Relaxed structures: Zn0.9375Mg0.0625Se/AlAs on GaAs(110)

Each layer is strained to the substrate's lattice, and an alloy is one quasirandom cell.

A superlattice of the two layers (Al32As32Mg2Se32Zn30), relaxed in r2SCAN:
128
Lattice="7.9917 0 0 0 11.302 0 0 0 32.109" pbc="T T T"
Zn 0.002 0.013 0.923
Zn 3.993 0.013 0.923
Zn 0.002 5.67 0.927
Zn 3.994 5.67 0.927
Se 1.998 4.198 0.998
Se 5.994 4.194 1.009
Se 1.998 9.837 1.012
Se 5.994 9.841 0.983
Se 0.003 1.335 2.999
Se 3.992 1.335 2.999
Zn 1.998 2.737 2.985
Zn 5.994 2.74 3.007
Se 0 6.975 3.016
Se 3.996 6.975 3.016
Zn 1.998 8.387 3.013
Zn 5.994 8.39 2.97
Se 5.994 9.861 4.921
Se 1.998 4.13 4.991
Se 5.994 4.153 5.007
Zn 0.014 5.553 5.008
Zn 3.981 5.553 5.008
Se 1.998 9.809 5.011
Zn 0.015 11.245 5.002
Zn 3.981 11.245 5.002
Se 0 1.331 7.023
Se 3.996 1.331 7.022
Zn 1.998 2.745 7.014
Zn 5.994 2.75 7.019
Se 0.049 6.932 7.022
Se 3.947 6.932 7.022
Zn 1.998 8.393 7.018
Mg 5.994 8.411 6.993
Se 1.998 4.138 9.028
Se 5.994 4.157 9.026
Zn 0.013 5.558 9.039
Zn 3.982 5.558 9.039
Se 1.998 9.804 9.025
Zn 0.016 11.242 9.039
Zn 3.98 11.242 9.039
Se 5.994 9.858 9.065
Se 0.007 1.345 11.041
Se 3.989 1.345 11.041
Zn 1.998 2.747 11.031
Zn 5.994 2.75 11.031
Se 0 6.977 11.043
Se 3.996 6.977 11.043
Zn 1.998 8.397 11.033
Zn 5.994 8.402 11.023
Se 1.998 4.122 13.037
Se 5.994 4.147 13.036
Zn 0.017 5.537 13.029
Zn 3.979 5.537 13.029
Se 1.998 9.799 13.039
Se 5.994 9.859 12.974
Zn 0.019 11.235 13.037
Zn 3.977 11.235 13.037
Se 0.062 6.952 15.047
Se 3.934 6.952 15.047
Se 0 1.36 15.054
Se 3.996 1.36 15.054
Zn 1.998 2.833 15.14
Zn 5.994 2.838 15.126
Zn 1.998 8.496 15.135
Mg 5.994 8.452 15.072
Al -0.001 0.033 17.121
Al 3.997 0.033 17.121
As 1.998 4.261 17.079
As 5.994 4.28 17.057
Al 0.01 5.649 17.115
Al 3.986 5.649 17.115
As 1.998 9.948 17.058
As 5.994 9.976 17.104
As 0.004 1.498 19.076
As 3.992 1.498 19.076
Al 1.998 2.909 19.101
Al 5.994 2.909 19.077
As 3.998 7.143 19.056
As 7.989 7.143 19.056
Al 1.998 8.56 19.068
Al 5.994 8.572 19.083
Al 3.997 0.074 21.077
Al 7.991 0.074 21.077
As 1.998 4.324 21.096
As 5.994 4.316 21.084
Al 3.998 5.736 21.072
Al 7.99 5.736 21.072
As 1.998 9.96 21.082
As 5.994 9.959 21.101
As 0.001 1.489 23.08
As 3.995 1.489 23.08
Al 1.998 2.906 23.093
Al 5.994 2.905 23.088
As 0 7.14 23.081
As 3.996 7.14 23.081
Al 1.998 8.555 23.089
Al 5.994 8.555 23.101
Al 0 0.08 25.086
Al 3.995 0.08 25.086
As 1.998 4.314 25.098
As 5.994 4.313 25.096
Al 0 5.729 25.085
Al 3.996 5.729 25.085
As 1.998 9.965 25.096
As 5.994 9.967 25.101
As 0 1.488 27.09
As 3.996 1.488 27.09
Al 1.998 2.904 27.103
Al 5.994 2.904 27.103
As 0 7.138 27.09
As 3.996 7.138 27.09
Al 1.998 8.555 27.102
Al 5.994 8.555 27.102
Al 0 0.086 29.099
Al 3.996 0.086 29.099
As 1.998 4.318 29.11
As 5.994 4.317 29.114
Al 0 5.736 29.099
Al 3.996 5.736 29.099
As 1.998 9.969 29.113
As 5.994 9.97 29.107
As 0 1.466 31.112
As 3.995 1.466 31.112
Al 1.998 2.848 31.064
Al 5.994 2.848 31.072
As 0 7.116 31.111
As 3.996 7.116 31.111
Al 1.998 8.498 31.069
Al 5.994 8.497 31.057
